Relaxed structures: P-62m TaN(11-20) on F-43m TaRuSb(100)

3 cells of TaN(11-20) on 4 of TaRuSb(100), with [1-100] along [01-1]; the film is strained by −0.4% and −3.5% in the plane and +1.7% along its normal. The learned potential PET-MAD placed the film on the substrate, for up to three pairs of terminations. DFT then relaxed up to 6 Å on each side of the interface, with the rest of the substrate held and the rest of the film rigid, and the same atoms of each slab alone.

The interface (45 N, 32 Ru, 32 Sb and 77 Ta atoms), relaxed in r2SCAN+rVV10:
186
Lattice="0 8.684 0 -8.684 0 0 0 0 50.4" pbc="T T F"
Ru -4.342 2.168 6.739
Ru 0 6.51 6.739
Sb 0 0.266 7.754
Sb -0.002 4.067 7.752
Sb -4.342 4.608 7.754
Sb -4.344 8.409 7.752
Ta -6.376 2.172 8.082
Ta -2.314 2.172 8.082
Ta -6.656 6.514 8.082
Ta -2.034 6.514 8.082
Ru -6.513 0 9.507
Ru -2.172 0.001 9.505
Ru -6.514 4.343 9.505
Ru -2.171 4.342 9.507
Ta -0.001 0.015 10.995
Ta -0.001 4.331 10.995
Ta -4.343 4.357 10.995
Ta -4.343 8.673 10.995
Sb -6.509 2.171 11.052
Sb -2.177 2.17 11.052
Sb -6.519 6.512 11.052
Sb -2.167 6.513 11.052
Ru -4.342 2.171 12.547
Ru 0 2.171 12.547
Ru -4.342 6.513 12.547
Ru 0 6.513 12.547
Sb -4.342 0 14.082
Sb 0 0 14.082
Ta -6.513 2.171 14.082
Ta -2.171 2.171 14.082
Sb -4.342 4.342 14.082
Sb 0 4.342 14.082
Ta -6.513 6.513 14.082
Ta -2.171 6.513 14.082
Ru -6.513 0 15.617
Ru -2.171 0 15.617
Ru -6.513 4.342 15.617
Ru -2.171 4.342 15.617
Ta -4.342 0 17.152
Ta 0 0 17.152
Sb -6.513 2.171 17.152
Sb -2.171 2.171 17.152
Ta -4.342 4.342 17.152
Ta 0 4.342 17.152
Sb -6.513 6.513 17.152
Sb -2.171 6.513 17.152
Ru -4.342 2.171 18.688
Ru 0 2.171 18.688
Ru -4.342 6.513 18.688
Ru 0 6.513 18.688
Sb -4.342 0 20.223
Sb 0 0 20.223
Ta -6.513 2.171 20.223
Ta -2.171 2.171 20.223
Sb -4.342 4.342 20.223
Sb 0 4.342 20.223
Ta -6.513 6.513 20.223
Ta -2.171 6.513 20.223
Ru -6.513 0 21.758
Ru -2.171 0 21.758
Ru -6.513 4.342 21.758
Ru -2.171 4.342 21.758
Ta -4.342 0 23.293
Ta 0 0 23.293
Sb -6.513 2.171 23.293
Sb -2.171 2.171 23.293
Ta -4.342 4.342 23.293
Ta 0 4.342 23.293
Sb -6.513 6.513 23.293
Sb -2.171 6.513 23.293
Ru -4.342 2.171 24.828
Ru 0 2.171 24.828
Ru -4.342 6.513 24.828
Ru 0 6.513 24.828
Sb -4.341 -0.001 26.298
Sb 0.001 0 26.409
Ta -6.506 2.176 26.363
Ta -2.178 2.176 26.363
Sb -4.341 4.347 26.43
Sb 0.001 4.346 26.358
Ta -6.516 6.512 26.362
Ta -2.167 6.511 26.362
Ru -6.477 0.007 27.87
Ru -2.206 0.007 27.869
Ru -6.58 4.352 27.902
Ru -2.102 4.352 27.902
Ta -4.34 0.166 29.252
Sb -6.427 2.222 29.374
Sb -2.252 2.222 29.374
Sb -6.561 6.508 29.375
Sb -2.118 6.508 29.374
Ta -8.682 4.387 29.519
Ta -8.682 8.433 29.77
Ta -4.338 4.482 30.438
Ru -8.682 1.989 30.654
Ru -4.339 6.972 30.782
N -8.681 4.182 31.774
N -5.712 4.133 31.889
N -2.966 4.133 31.889
N -8.681 7.664 31.893
N -5.761 7.615 32.118
N -2.916 7.615 32.118
N -5.771 1.561 32.5
N -2.906 1.561 32.5
N -8.681 1.575 32.58
Ta -7.207 3.051 32.936
Ta -1.47 3.051 32.936
Ta -8.681 5.91 32.865
Ta -7.222 0.097 32.971
Ta -1.455 0.097 32.97
Ta -4.338 2.976 33.036
Ta -5.768 5.864 33.009
Ta -2.909 5.864 33.009
Ta -4.338 0.112 33.066
N -8.681 3.317 34.547
N -5.791 3.309 34.586
N -2.886 3.309 34.586
N -8.681 8.557 34.578
N -5.797 8.555 34.629
N -2.88 8.555 34.629
N -8.681 5.925 34.966
N -5.794 5.92 35.047
N -2.883 5.92 35.047
Ta -8.68 1.599 35.627
Ta -5.788 1.594 35.644
Ta -2.889 1.594 35.644
Ta -7.24 4.475 35.605
Ta -4.338 4.475 35.621
Ta -1.437 4.475 35.605
Ta -7.239 7.376 35.612
Ta -4.338 7.375 35.633
Ta -1.438 7.376 35.612
N -8.68 4.223 37.192
N -5.786 4.223 37.192
N -2.891 4.223 37.192
N -8.68 7.627 37.193
N -5.786 7.627 37.193
N -2.891 7.627 37.193
N -8.68 1.584 37.689
N -5.786 1.584 37.689
N -2.891 1.584 37.689
Ta -7.233 0.127 38.254
Ta -4.338 0.127 38.254
Ta -1.444 0.127 38.254
Ta -7.233 3.04 38.254
Ta -4.338 3.04 38.254
Ta -1.444 3.04 38.254
Ta -8.68 5.924 38.282
Ta -5.785 5.924 38.282
Ta -2.891 5.924 38.282
N -8.679 3.215 39.886
N -5.784 3.215 39.886
N -2.89 3.215 39.886
N -8.679 8.64 39.884
N -5.785 8.64 39.884
N -2.89 8.64 39.884
N -8.679 5.931 40.282
N -5.785 5.931 40.282
N -2.89 5.931 40.282
Ta -7.232 4.477 40.846
Ta -4.337 4.477 40.846
Ta -1.442 4.477 40.846
Ta -7.231 7.384 40.847
Ta -4.336 7.384 40.847
Ta -1.442 7.384 40.847
Ta -8.679 1.586 41.064
Ta -5.784 1.586 41.064
Ta -2.889 1.586 41.064
N -8.68 4.389 42.449
N -5.785 4.389 42.449
N -2.89 4.389 42.449
N -8.676 7.478 42.451
N -5.782 7.478 42.451
N -2.887 7.478 42.451
Ta -7.23 0.084 43.404
Ta -4.335 0.084 43.404
Ta -1.44 0.084 43.404
N -8.677 1.591 43.387
N -5.782 1.591 43.387
N -2.888 1.591 43.387
Ta -7.232 3.101 43.408
Ta -4.337 3.101 43.408
Ta -1.443 3.101 43.408
Ta -8.678 5.932 43.715
Ta -5.783 5.932 43.715
Ta -2.889 5.932 43.715

The strained slab of P-62m TaN(11-20) alone (45 N and 45 Ta atoms), relaxed in r2SCAN+rVV10:
90
Lattice="0 8.684 0 -8.684 0 0 0 0 25.6" pbc="T T F"
N -8.678 4.359 6.979
N -5.783 4.359 6.979
N -2.888 4.359 6.979
N -8.678 7.696 6.979
N -5.783 7.696 6.979
N -2.888 7.696 6.979
N -8.678 1.685 7.376
N -5.783 1.685 7.376
N -2.888 1.685 7.376
Ta -7.23 0.188 7.843
Ta -4.335 0.188 7.843
Ta -1.441 0.188 7.843
Ta -7.23 3.182 7.843
Ta -4.335 3.182 7.843
Ta -1.441 3.182 7.843
Ta -8.678 6.027 7.946
Ta -5.783 6.027 7.946
Ta -2.888 6.027 7.946
N -8.678 3.38 9.523
N -5.783 3.38 9.523
N -2.888 3.38 9.523
N -8.678 8.674 9.523
N -5.783 8.674 9.523
N -2.888 8.674 9.523
N -8.678 6.027 10.01
N -5.783 6.027 10.01
N -2.888 6.027 10.01
Ta -8.678 1.685 10.587
Ta -5.783 1.685 10.587
Ta -2.888 1.685 10.587
Ta -7.23 4.561 10.558
Ta -4.336 4.561 10.558
Ta -1.441 4.561 10.558
Ta -7.23 7.493 10.559
Ta -4.336 7.493 10.559
Ta -1.441 7.493 10.559
N -8.678 4.325 12.14
N -5.783 4.325 12.14
N -2.889 4.325 12.14
N -8.678 7.73 12.141
N -5.783 7.73 12.141
N -2.888 7.73 12.141
N -8.678 1.686 12.636
N -5.783 1.686 12.636
N -2.888 1.686 12.636
Ta -7.23 0.229 13.202
Ta -4.336 0.229 13.202
Ta -1.441 0.229 13.202
Ta -7.23 3.142 13.202
Ta -4.336 3.142 13.202
Ta -1.441 3.142 13.202
Ta -8.678 6.027 13.229
Ta -5.783 6.027 13.229
Ta -2.888 6.027 13.229
N -8.677 0.058 14.831
N -5.782 0.058 14.831
N -2.887 0.058 14.831
N -8.676 3.318 14.833
N -5.782 3.318 14.833
N -2.887 3.318 14.833
N -8.677 6.033 15.23
N -5.782 6.033 15.23
N -2.887 6.033 15.23
Ta -7.229 4.579 15.794
Ta -4.334 4.579 15.794
Ta -1.44 4.579 15.794
Ta -7.229 7.486 15.794
Ta -4.334 7.486 15.794
Ta -1.439 7.486 15.794
Ta -8.676 1.689 16.012
Ta -5.781 1.689 16.012
Ta -2.887 1.689 16.012
N -8.677 4.491 17.397
N -5.782 4.491 17.397
N -2.888 4.491 17.397
N -8.674 7.581 17.399
N -5.779 7.581 17.399
N -2.884 7.581 17.399
N -8.674 1.693 18.335
N -5.78 1.693 18.335
N -2.885 1.693 18.335
Ta -7.227 0.186 18.352
Ta -4.332 0.186 18.352
Ta -1.438 0.186 18.352
Ta -7.229 3.203 18.356
Ta -4.335 3.203 18.356
Ta -1.44 3.203 18.356
Ta -8.675 6.035 18.662
Ta -5.781 6.035 18.662
Ta -2.886 6.035 18.662
